Relaxed surfaces of NiSnB2O6 (R-3)

Miller indices refer to the conventional cell with roughly a = 4.7 Å, c = 14.8 Å. A slab's termination, or an adsorbate's site, needn't be the most stable one. Unless it was free, the lattice is the bulk crystal's, which may come from another functional.

A (11-26) slab (12 B, 6 Ni, 36 O and 6 Sn atoms, net moment 12 μB), relaxed in r2SCAN+U:
60
Lattice="7.3423 0 0 -3.0176 7.5738 0 0 0 26.4733" pbc="T T F"
O 4.274 4.565 8.458
B 4.802 5.862 8.574
O -1.127 5.769 8.656
O 3.992 6.924 8.719
O 5.311 2.04 8.773
O 0.728 3.1 9.138
Sn -1.192 3.795 9.111
Ni 2.613 3.889 9.191
O 1.86 1.032 9.449
B 4.44 1.707 9.77
B 0.841 1.787 9.756
O 4.437 0.421 10.25
O 3.676 2.702 10.39
O 2.266 5.345 10.483
Sn 3.295 7.206 10.579
O -0.147 1.497 10.719
Ni -0.475 7.242 10.662
O -1.329 4.06 11.108
O -2.253 6.257 11.121
B 1.426 4.981 11.518
B 5.103 4.982 11.604
O 1.467 3.689 12.001
O 0.541 5.901 12.015
O 2.304 0.946 12.303
Ni -0.371 2.744 12.395
Sn 3.277 2.747 12.415
O 4.189 4.594 12.549
O 5.105 1.843 12.697
O 2.97 7.21 12.655
B 5.112 0.555 13.176
B 1.423 0.587 13.297
O 0.548 1.505 13.818
O -1.587 6.872 13.776
O -0.671 4.121 13.924
Sn 0.241 5.968 14.059
Ni 3.889 5.971 14.079
O 4.231 0.195 14.171
O 2.977 2.814 14.458
O 2.051 5.026 14.472
B 5.757 3.733 14.869
B 2.092 3.734 14.956
O 5.771 2.458 15.352
O 4.847 4.655 15.365
Ni 3.993 1.473 15.811
O 3.665 7.218 15.755
Sn 0.223 1.509 15.895
O 1.252 3.37 15.99
O -0.158 6.013 16.084
O 2.098 0.72 16.224
B 2.677 6.928 16.717
B -0.922 7.008 16.703
O 4.676 0.109 17.024
Ni 0.905 4.827 17.283
O 2.79 5.615 17.336
Sn 4.71 4.92 17.363
O -1.793 6.675 17.7
O -0.474 1.791 17.754
O 4.645 2.946 17.817
B 6.059 2.853 17.899
O -0.756 4.15 18.015
